Relaxed structures from a DFT study of these cases:
- bulk polar (Pca21) Hf0.5Zr0.5O2; ordered alloy, stress-free
- bulk bcc Mo; stress-free
- a shorted capacitor of polar (Pca21) Hf0.5Zr0.5O2 (001) between Mo(110) electrodes; 8 cation planes thick, ordered alloy, bcc Mo strained to fit the film, abrupt single-domain model

They can include metastable forms, forms that only their symmetry keeps from distorting, and reference structures, such as a clean host or a free molecule. Many lattices were held, and may come from another functional. Learned potentials proposed many of the starting structures, and made any amorphous part.

A periodic stack of film and electrode (3 H, 24 Hf, 55 Mo, 99 O and 24 Zr atoms), relaxed in r2SCAN+rVV10 with its third lattice vector free:
205
Lattice="5.2453 0 0 0.0046 15.1053 0 -2.1923 -5.237 31.8205" pbc="T T T"
Hf 5.126 5.002 0.042
O 0.804 1.586 0.579
O 3.412 5.989 0.631
O 3.407 11.035 0.651
O 0.779 11.627 0.729
O 3.482 0.974 0.779
O 0.839 6.595 0.809
O 1.441 3.958 1.077
O 4.029 8.587 1.133
O 4.075 3.604 1.192
O 1.389 9.073 1.15
O 4.03 13.621 1.173
O 1.387 14.112 1.176
Hf 0.188 2.567 2.418
Zr 2.777 4.999 2.443
Zr 2.796 10.039 2.436
Zr 2.812 -0.098 2.495
Hf 0.181 7.683 2.471
Hf 0.187 12.685 2.458
O 1.94 1.625 3.138
O 4.577 0.932 3.222
O 4.543 5.986 3.167
O 1.922 6.672 3.21
O 4.566 11.013 3.193
O 1.943 11.72 3.186
O 3.839 3.616 3.693
O 1.192 3.973 3.652
O 3.858 8.655 3.699
O 1.226 9.041 3.71
O 3.884 13.661 3.734
O 1.233 14.057 3.732
Hf -0.148 -0.085 5.013
Zr 2.476 2.608 4.971
Hf -0.159 4.958 4.96
Zr 2.473 7.655 4.999
Hf -0.154 9.999 4.989
Zr 2.472 12.681 5.018
O 3.331 0.899 5.682
O 0.711 1.615 5.701
O 3.342 5.94 5.676
O 0.701 6.652 5.699
O 3.34 10.975 5.696
O 0.708 11.687 5.723
O 4.052 3.587 6.233
O 1.408 3.987 6.213
O 4.05 8.629 6.248
O 1.403 9.026 6.247
O 4.048 13.658 6.273
O 1.406 14.057 6.27
Zr 2.81 -0.063 7.539
Hf 0.187 2.624 7.504
Zr 2.807 4.964 7.507
Hf 0.184 7.656 7.511
Zr 2.804 10.004 7.529
Hf 0.19 12.699 7.537
O 4.581 0.926 8.229
O 1.949 1.655 8.195
O 4.57 5.961 8.223
O 1.949 6.686 8.188
O 4.573 11.005 8.246
O 1.946 11.72 8.226
O 3.881 -1.437 8.805
O 1.235 -1.037 8.803
O 3.877 3.592 8.772
O 1.233 3.997 8.761
O 3.877 8.634 8.78
O 1.23 9.029 8.773
Zr 2.472 2.609 10.047
Hf -0.156 4.947 10.034
Zr 2.474 7.642 10.04
Hf -0.145 9.995 10.047
Hf -0.156 -0.078 10.067
Zr 2.478 12.696 10.07
O 3.318 0.884 10.722
O 0.694 1.632 10.735
O 3.329 5.924 10.721
O 0.692 6.657 10.729
O 3.343 10.98 10.748
O 0.721 11.683 10.794
O 1.402 -1.044 11.335
O 4.042 3.582 11.315
O 1.395 3.988 11.294
O 4.044 8.631 11.309
O 1.409 9.019 11.287
O 4.041 -1.451 11.35
Hf 0.178 7.654 12.547
Zr 2.818 -0.057 12.613
Hf 0.191 2.614 12.574
Zr 2.804 4.946 12.569
Zr 2.797 10.013 12.574
Hf 0.202 12.706 12.599
O -0.631 0.88 13.234
O 1.978 1.686 13.209
O 1.944 6.687 13.203
O -0.69 5.968 13.282
O -0.674 11.014 13.307
O 1.939 11.709 13.333
O 1.231 4.01 13.827
O 3.877 8.649 13.845
O 1.217 9.03 13.786
O 3.902 -1.458 13.913
O 1.251 -1.035 13.867
O 3.882 3.579 13.857
Zr 2.477 7.618 15.037
Hf -0.16 -0.09 15.129
Zr 2.444 2.637 15.12
Hf -0.189 4.942 15.104
Hf -0.135 9.999 15.094
Zr 2.482 -2.405 15.159
O 3.296 0.865 15.655
O 0.65 1.673 15.676
O 3.304 5.937 15.777
O 0.697 6.643 15.767
O 3.402 11.024 15.846
O 0.755 11.634 15.943
O 1.335 4.045 16.341
O 1.433 8.975 16.254
O 1.374 -1.041 16.377
O 3.987 3.605 16.435
O 4.04 8.663 16.412
O 4.021 -1.44 16.547
Hf 0.191 7.626 17.549
Zr 2.828 0.073 17.631
Hf 0.209 2.621 17.573
Zr 2.762 9.965 17.6
Hf 0.301 -2.353 17.694
Zr 2.748 4.96 17.673
O 2.086 1.914 17.963
O -0.562 0.861 18.147
O -0.875 6.067 18.239
O 1.93 11.693 18.37
O 1.769 6.623 18.464
O 1.068 9.21 18.622
O -0.84 10.968 18.71
O 1.407 -0.912 18.836
H 3.742 3.324 18.772
H 3.66 8.391 18.805
O 1.073 4.048 18.919
H -1.148 -1.621 19.14
Mo 2.133 2.468 20.127
Mo 1.005 10.734 20.105
Mo 3.23 -2.985 20.248
Mo -0.345 1.172 20.333
Mo -0.707 3.915 20.27
Mo -1.037 6.656 20.342
Mo 1.332 7.952 20.297
Mo 3.791 9.413 20.304
Mo 1.717 5.375 20.396
Mo 0.218 -1.512 20.519
Mo 2.54 -0.201 20.547
Mo -0.644 -3.64 22.43
Mo 3.594 1.892 22.446
Mo 0.775 3.23 22.44
Mo 3.133 4.582 22.429
Mo 0.297 5.974 22.447
Mo -0.129 8.756 22.436
Mo 2.224 10.106 22.387
Mo 1.702 -2.295 22.514
Mo 1.187 0.533 22.506
Mo 2.724 7.382 22.475
Mo -1.2 -0.895 22.564
Mo -0.664 3.92 24.633
Mo 1.742 5.299 24.643
Mo -1.126 6.662 24.628
Mo 1.264 8.046 24.615
Mo -1.584 9.436 24.634
Mo 3.139 -2.98 24.676
Mo 0.296 -1.58 24.67
Mo 2.667 -0.179 24.669
Mo -0.214 1.203 24.69
Mo 2.177 2.566 24.656
Mo 0.772 10.769 24.656
Mo -0.674 -3.612 26.85
Mo -1.176 -0.92 26.835
Mo 0.284 5.964 26.787
Mo 2.709 7.359 26.796
Mo -0.175 8.714 26.794
Mo 2.18 10.095 26.842
Mo 1.705 -2.301 26.871
Mo 1.214 0.47 26.855
Mo -1.617 1.909 26.873
Mo 0.758 3.264 26.858
Mo 3.129 4.607 26.864
Mo -1.513 9.455 28.849
Mo 2.724 -0.199 28.927
Mo -0.094 1.127 28.877
Mo 1.694 5.383 28.929
Mo 1.218 7.919 28.851
Mo 0.23 -1.703 29.036
Mo -0.65 4.081 29.048
Mo -1.217 6.647 29.043
Mo 0.808 -4.433 29.084
Mo 2.994 -3.11 29.114
Mo 2.172 2.44 29.099
O -0.861 -0.239 30.294
O 1.945 -1.514 30.424
O 1.187 3.959 30.424
O -1.559 3.103 30.633
O -1.474 8.23 30.563
O 1.121 9.084 30.596
Zr 0.252 2.418 31.737
Zr 0.236 7.476 31.749
Hf 2.871 9.753 31.729
Zr 0.394 -2.702 31.794
Hf 2.882 4.767 31.759

A periodic stack of film and electrode (3 H, 24 Hf, 55 Mo, 99 O and 24 Zr atoms), relaxed in r2SCAN+rVV10 with its third lattice vector free:
205
Lattice="5.2453 0 0 0.0046 15.1053 0 -0.3316 6.7272 31.9386" pbc="T T T"
Zr 2.434 2.689 0.027
O 3.394 0.937 0.585
O 0.71 6.62 0.607
O 3.354 11.041 0.599
O 3.372 5.98 0.683
O 0.735 11.616 0.733
O 0.774 1.549 0.765
O 1.387 8.995 1.122
O 4.021 3.569 1.234
O 4.034 8.66 1.162
O 4.036 13.687 1.163
O 1.395 14.008 1.156
O 1.363 4.026 1.268
Hf 0.156 7.65 2.411
Zr 2.758 10.05 2.416
Hf 0.155 12.698 2.443
Zr 2.793 15.075 2.408
Hf 0.183 2.614 2.517
Zr 2.804 5.007 2.51
O 1.913 6.7 3.146
O 4.534 0.945 3.196
O 1.944 1.665 3.186
O 4.561 5.988 3.206
O 4.509 11.032 3.183
O 1.895 11.713 3.193
O 3.821 8.663 3.687
O 1.177 9.037 3.677
O 3.831 13.698 3.701
O 1.197 14.085 3.696
O 3.867 3.617 3.752
O 1.222 4.01 3.765
Zr 2.459 2.632 5.025
Hf 5.079 4.973 5.016
Zr 2.45 7.679 4.976
Hf 5.062 10.013 4.961
Zr 2.449 12.71 4.982
Hf 5.07 15.037 4.984
O 0.676 1.638 5.701
O 3.304 5.958 5.675
O 0.688 6.675 5.71
O 3.319 11.002 5.695
O 0.686 11.694 5.718
O 3.32 16.02 5.697
O 4.029 8.647 6.24
O 1.383 9.044 6.234
O 1.384 14.071 6.249
O 4.024 3.613 6.276
O 1.379 4.003 6.278
O 4.028 13.673 6.251
Hf 0.162 2.639 7.529
Zr 2.781 4.992 7.532
Hf 0.164 7.681 7.508
Zr 2.782 10.025 7.51
Hf 0.165 12.712 7.514
Zr 2.789 15.057 7.526
O 4.553 5.985 8.224
O 1.924 6.712 8.204
O 1.913 11.719 8.242
O 4.563 16.038 8.223
O 1.934 16.781 8.195
O 4.539 11.03 8.261
O 3.853 3.616 8.792
O 1.207 4.017 8.796
O 3.848 8.656 8.784
O 1.208 9.049 8.782
O 3.855 13.679 8.785
O 1.212 14.074 8.788
Hf 5.059 4.976 10.05
Hf 5.076 10.006 10.039
Hf 5.072 15.046 10.046
Zr 2.436 2.639 10.057
Zr 2.446 7.659 10.051
Zr 2.463 12.705 10.062
O 3.288 5.941 10.715
O 0.656 6.699 10.73
O 3.287 15.998 10.688
O 0.662 16.767 10.719
O 3.351 11.007 10.806
O 0.703 11.676 10.813
O 4.002 3.604 11.319
O 1.358 4.024 11.32
O 4.032 8.653 11.328
O 1.385 9.043 11.332
O 4.034 13.667 11.318
O 1.383 14.068 11.312
Hf 0.163 2.66 12.571
Zr 2.784 4.972 12.595
Hf 0.166 7.659 12.575
Zr 2.793 9.994 12.585
Hf 0.185 12.713 12.581
Zr 2.791 15.093 12.566
O 4.573 5.944 13.218
O 1.95 6.746 13.185
O 4.612 15.999 13.17
O 1.961 16.832 13.167
O 1.938 11.718 13.273
O 4.481 11.105 13.546
O 3.91 13.693 13.83
O 1.265 14.062 13.829
O 3.865 3.575 13.851
O 1.213 4.041 13.859
O 3.874 8.651 13.869
O 1.23 9.06 13.891
Hf 5.01 4.957 15.113
Zr 2.399 7.574 15.11
Zr 2.569 12.705 15.06
Hf 5.058 15.085 15.051
Zr 2.39 17.771 15.118
Hf 5.08 9.918 15.157
O 3.223 15.972 15.546
O 3.183 5.825 15.602
O 0.607 16.806 15.614
O 0.577 6.714 15.703
O 1.071 11.482 15.812
O 1.366 13.969 16.259
O 3.91 3.543 16.417
O 1.203 4.059 16.432
O 3.894 8.624 16.372
O 3.845 11.244 16.394
O 4.009 13.76 16.433
O 1.313 8.953 16.521
Hf 0.201 12.579 17.355
Zr 2.698 15.152 17.538
Hf 0.103 17.725 17.606
Zr 2.742 4.789 17.699
Hf 0.045 7.661 17.663
Zr 2.76 9.915 17.678
O 2.014 17.035 17.88
O 4.588 15.905 17.968
O 4.064 6.185 18.082
O 1.426 6.309 18.444
O 1.647 11.459 18.436
O 1.148 14.019 18.692
Mo 2.018 17.371 20.01
Mo 0.674 10.309 20.074
Mo 4.723 15.928 20.071
Mo 1.412 4.91 20.165
Mo 3.989 6.294 20.205
Mo 1.287 7.668 20.155
Mo 3.663 9.008 20.167
Mo 3.021 11.787 20.154
Mo 4.336 18.647 20.197
Mo 0.007 13.127 20.294
Mo 2.416 14.525 20.318
Mo 0.14 5.607 22.309
Mo 2.529 6.964 22.316
Mo 4.937 8.333 22.329
Mo 2.056 9.725 22.302
Mo 4.445 11.058 22.311
Mo 1.558 12.43 22.339
Mo 3.926 13.833 22.334
Mo 1.044 15.248 22.305
Mo 3.445 16.601 22.296
Mo 0.602 17.943 22.291
Mo 2.961 19.321 22.319
Mo 3.938 6.279 24.491
Mo 1.086 7.654 24.497
Mo 3.474 9.009 24.496
Mo 0.612 10.377 24.489
Mo 2.999 11.759 24.501
Mo 0.123 13.132 24.474
Mo 2.495 14.548 24.511
Mo 4.865 15.905 24.503
Mo 2.025 17.276 24.483
Mo 4.425 18.661 24.481
Mo 1.555 20.003 24.497
Mo 2.543 6.982 26.683
Mo 4.915 8.34 26.695
Mo 2.05 9.705 26.705
Mo 4.392 11.064 26.678
Mo 1.551 12.449 26.657
Mo 3.912 13.822 26.676
Mo 1.075 15.206 26.671
Mo 3.462 16.622 26.691
Mo 0.605 17.913 26.733
Mo 3.006 19.287 26.684
Mo 0.138 20.679 26.71
Mo 3.935 6.293 28.714
Mo 0.59 10.37 28.698
Mo 2.549 14.53 28.709
Mo 0.158 13.071 28.75
Mo 1.519 20.047 28.759
Mo 1.183 7.527 28.933
Mo 3.361 9.107 28.938
Mo 4.828 15.781 28.853
Mo 1.88 17.251 28.873
Mo 3.117 11.78 28.966
Mo 4.367 18.675 29.004
O 4.6 7.749 30.064
O 1.777 13.185 30.103
H 2.219 8.308 30.229
H 4.278 12.707 30.22
H 3.654 17.598 30.223
O 1 18.617 30.15
O 3.561 15.272 30.53
O 0.919 16.024 30.466
O 3.77 20.198 30.525
O 3.307 10.501 30.628
O 1.208 21.144 30.587
O 0.677 10.406 30.739
Zr 2.149 14.36 31.845
Zr 2.124 19.475 31.797
Hf 4.808 21.742 31.844
Hf 4.757 11.583 31.913
Hf 4.753 16.716 31.875
